Relaxed structures: Pnma GeSe(001) on P21/c SrNb2O6(010)

2 cells of GeSe(001) on 1 of SrNb2O6(010), with [010] along [100]; the film is strained by +1.7% and +0.8% in the plane and −1.5% along its normal. The learned potential PET-MAD placed the film on the substrate, for up to three pairs of terminations. DFT then relaxed up to 6 Å on each side of the interface, with the rest of the substrate held and the rest of the film rigid, and the same atoms of each slab alone.

The interface (40 Ge, 28 Nb, 84 O, 40 Se and 14 Sr atoms), relaxed in r2SCAN+rVV10:
206
Lattice="7.6884 0 0 0.068 11.0025 0 0 0 56" pbc="T T F"
O 0.099 0.201 6.659
O 3.734 0.201 6.663
O 5.832 9.204 7.005
O 0.255 3.302 7.106
O 3.609 3.3 7.093
O 1.987 9.255 7.547
Nb 4.014 9.541 7.655
Nb 7.737 9.536 7.661
Nb 0.029 1.71 7.876
Nb 3.827 1.713 7.873
Sr 5.801 6.055 7.883
O 5.772 1.583 7.985
Sr 1.95 4.874 8.124
O 7.527 7.682 8.449
O 1.931 1.407 8.466
O 4.091 7.686 8.453
O 4.181 10.475 9.183
O 7.539 10.477 9.181
O 4.127 5.146 9.342
O 7.457 5.14 9.35
O 1.95 6.826 9.84
O 4.099 2.285 9.872
O 7.466 2.269 9.88
Nb 3.752 7.103 10.373
Nb 7.729 7.112 10.394
Sr 2.001 10.733 10.438
O 1.949 3.935 10.462
O 5.804 7.087 10.559
Sr 5.778 0.515 10.762
Nb 0.078 3.896 10.768
Nb 4.008 3.913 10.795
O 5.802 4.04 11.387
O 0.438 8.676 11.358
O 3.497 8.668 11.376
O 0.259 5.815 11.808
O 3.66 5.803 11.808
O 0.265 0.287 12.175
O 3.586 0.286 12.17
O 0.396 3.179 12.643
O 3.467 3.17 12.613
O 5.842 9.581 12.602
O 5.764 1.617 13.213
Sr 5.804 5.926 13.2
Nb 0.148 9.415 13.244
Nb 4.077 9.429 13.205
Nb 3.679 1.573 13.59
Nb 7.609 1.587 13.551
Sr 1.952 5.076 13.595
O 1.992 9.386 13.583
O 1.915 1.422 14.193
O 4.289 7.832 14.182
O 7.36 7.824 14.152
O 4.171 10.717 14.625
O 7.491 10.716 14.619
O 4.137 5.216 14.963
O 7.457 5.214 14.969
O 4.255 2.331 15.406
O 7.326 2.322 15.436
O 1.949 6.923 15.395
O 1.958 3.885 16.006
Nb 3.713 7.074 15.998
Nb 7.643 7.088 16.037
Sr 1.986 10.578 15.993
Nb 0.114 3.914 16.344
Sr 5.77 0.425 16.389
Nb 4.043 3.928 16.384
O 5.798 7.118 16.376
O 0.43 8.68 16.946
O 5.808 4.079 16.986
O 3.501 8.671 16.975
O 0.299 5.788 17.413
O 3.62 5.787 17.418
O 0.265 0.287 17.762
O 3.586 0.286 17.756
O 0.396 3.179 18.229
O 3.467 3.17 18.2
O 5.842 9.581 18.188
O 5.764 1.617 18.799
Sr 5.804 5.926 18.786
Nb 0.148 9.415 18.831
Nb 4.077 9.429 18.791
Nb 7.609 1.587 19.137
Nb 3.679 1.573 19.177
Sr 1.952 5.076 19.182
O 1.992 9.386 19.169
O 7.36 7.824 19.739
O 1.915 1.422 19.779
O 4.289 7.832 19.768
O 4.171 10.717 20.211
O 7.491 10.716 20.206
O 4.133 5.231 20.549
O 7.458 5.225 20.547
O 4.276 2.331 20.989
O 7.303 2.32 21.017
O 1.95 6.957 21.012
O 1.954 3.882 21.547
Nb 3.738 7.075 21.578
Nb 7.647 7.09 21.614
Sr 1.98 10.546 21.642
Nb 0.117 3.907 21.91
Sr 5.763 0.318 21.974
Nb 4.053 3.922 21.964
O 5.802 7.065 21.983
O 0.307 8.725 22.49
O 3.638 8.709 22.501
O 5.807 4.108 22.582
O 0.318 5.79 23.004
O 3.611 5.79 23.018
O 0.182 0.412 23.302
O 3.646 0.406 23.293
O 0.403 3.229 23.788
O 3.446 3.219 23.753
O 5.829 9.57 23.947
Sr 5.815 6.011 24.352
O 1.987 9.499 24.375
Nb 0.071 9.284 24.456
Nb 3.937 9.282 24.455
Nb 3.712 1.581 24.7
Nb 7.682 1.595 24.692
O 5.76 1.724 24.661
Sr 1.956 5.149 24.729
O 4.062 7.643 25.144
O 7.605 7.638 25.131
O 1.914 1.538 25.304
O 4.049 10.772 25.841
O 7.611 10.78 25.843
Se 3.897 3.367 26.965
Se 7.644 3.368 26.976
Se 1.979 8.949 27.645
Se 5.827 8.941 27.729
Ge 3.922 10.612 27.758
Ge 7.734 10.618 27.757
Ge 1.926 2.043 27.974
Ge 5.77 2.045 28.073
Ge 1.965 6.477 28.236
Ge 5.811 6.449 28.251
Se 0.055 6.627 29.898
Se 3.875 6.628 29.896
Se 1.935 3.51 30.05
Se 5.777 3.544 30.074
Ge 3.88 9.116 30.469
Ge 7.741 9.116 30.468
Ge 0.029 3.514 31.736
Ge 3.837 3.515 31.739
Se 5.811 8.816 32.139
Se 0.01 1.041 32.217
Se 3.854 1.041 32.217
Se 1.968 8.814 32.162
Ge 1.969 6.312 32.693
Ge 5.813 6.312 32.693
Ge 1.933 0.805 33.918
Ge 5.777 0.805 33.918
Se 0.043 6.552 34.392
Se 3.888 6.552 34.392
Se 1.93 3.297 34.48
Se 5.774 3.297 34.48
Ge 3.882 9.04 34.94
Ge 7.726 9.04 34.94
Ge 3.851 3.535 36.173
Ge 7.695 3.535 36.173
Se 1.964 8.802 36.637
Se 5.808 8.802 36.637
Se 0.01 1.041 36.722
Se 3.854 1.041 36.722
Ge 1.969 6.312 37.198
Ge 5.813 6.312 37.198
Ge 1.933 0.805 38.423
Ge 5.777 0.805 38.423
Se 0.043 6.552 38.897
Se 3.888 6.552 38.897
Se 1.93 3.297 38.985
Se 5.774 3.297 38.985
Ge 3.882 9.04 39.445
Ge 7.726 9.04 39.445
Ge 3.851 3.535 40.678
Ge 7.695 3.535 40.678
Se 1.964 8.802 41.142
Se 5.808 8.802 41.142
Se 0.01 1.041 41.227
Se 3.854 1.041 41.227
Ge 1.969 6.312 41.703
Ge 5.813 6.312 41.703
Ge 1.933 0.805 42.928
Ge 5.777 0.805 42.928
Se 0.043 6.552 43.402
Se 3.888 6.552 43.402
Se 1.93 3.297 43.49
Se 5.774 3.297 43.49
Ge 3.877 9.026 44.045
Ge 7.721 9.026 44.045
Ge 3.851 3.616 45.157
Ge 7.696 3.616 45.157
Se 1.958 8.782 45.729
Se 5.802 8.782 45.729
Se 0.024 1.096 45.786
Se 3.868 1.096 45.786
Ge 1.947 6.298 46.313
Ge 5.791 6.298 46.313
Ge 1.947 0.849 47.449
Ge 5.791 0.849 47.449
Se 1.939 3.406 47.883
Se 5.783 3.406 47.883
Se 3.864 6.636 47.988
Se 7.708 6.636 47.988
Ge 3.861 4.418 49.241
Ge 7.705 4.418 49.241

The strained slab of Pnma GeSe(001) alone (40 Ge and 40 Se atoms), relaxed in r2SCAN+rVV10:
80
Lattice="7.6884 0 0 0.068 11.0025 0 0 0 36" pbc="T T F"
Ge 3.891 9.525 6.602
Ge 7.735 9.525 6.598
Se 3.833 0.75 7.826
Se 7.677 0.749 7.825
Se 1.966 8.556 7.992
Se 5.812 8.554 7.992
Ge 1.961 5.987 8.368
Ge 5.806 5.985 8.37
Ge 1.913 0.414 9.528
Ge 5.757 0.415 9.527
Se 1.921 2.911 10.053
Se 5.764 2.911 10.053
Se 0.04 6.216 10.051
Se 3.882 6.216 10.051
Ge 3.884 8.765 10.655
Ge 7.728 8.765 10.657
Ge 3.842 3.161 11.759
Ge 7.687 3.161 11.759
Se 1.963 8.446 12.335
Se 5.806 8.446 12.335
Se 3.846 0.679 12.402
Se 7.69 0.679 12.402
Ge 1.961 5.95 12.878
Ge 5.805 5.95 12.878
Ge 1.925 0.443 14.103
Ge 5.769 0.443 14.103
Se 3.88 6.19 14.577
Se 7.724 6.19 14.577
Se 1.922 2.935 14.665
Se 5.766 2.935 14.665
Ge 3.875 8.678 15.125
Ge 7.719 8.678 15.125
Ge 3.843 3.173 16.358
Ge 7.687 3.173 16.358
Se 1.956 8.44 16.822
Se 5.8 8.44 16.822
Se 3.846 0.679 16.907
Se 7.69 0.679 16.907
Ge 1.961 5.95 17.383
Ge 5.805 5.95 17.383
Ge 1.925 0.443 18.608
Ge 5.769 0.443 18.608
Se 3.88 6.19 19.082
Se 7.724 6.19 19.082
Se 1.922 2.935 19.17
Se 5.766 2.935 19.17
Ge 3.875 8.678 19.631
Ge 7.719 8.678 19.631
Ge 3.843 3.173 20.863
Ge 7.687 3.173 20.863
Se 1.956 8.44 21.327
Se 5.8 8.44 21.327
Se 3.846 0.679 21.412
Se 7.69 0.679 21.412
Ge 1.961 5.95 21.888
Ge 5.805 5.95 21.888
Ge 1.925 0.443 23.114
Ge 5.769 0.443 23.114
Se 3.88 6.19 23.587
Se 7.724 6.19 23.587
Se 1.922 2.935 23.675
Se 5.766 2.935 23.675
Ge 3.869 8.664 24.23
Ge 7.713 8.664 24.23
Ge 3.844 3.254 25.342
Ge 7.688 3.254 25.342
Se 1.95 8.42 25.914
Se 5.794 8.42 25.914
Se 0.016 0.734 25.971
Se 3.861 0.734 25.971
Ge 1.939 5.936 26.498
Ge 5.783 5.936 26.498
Ge 1.939 0.487 27.634
Ge 5.783 0.487 27.634
Se 1.931 3.044 28.068
Se 5.775 3.044 28.068
Se 3.856 6.274 28.173
Se 7.7 6.274 28.173
Ge 3.853 4.056 29.427
Ge 7.698 4.056 29.427
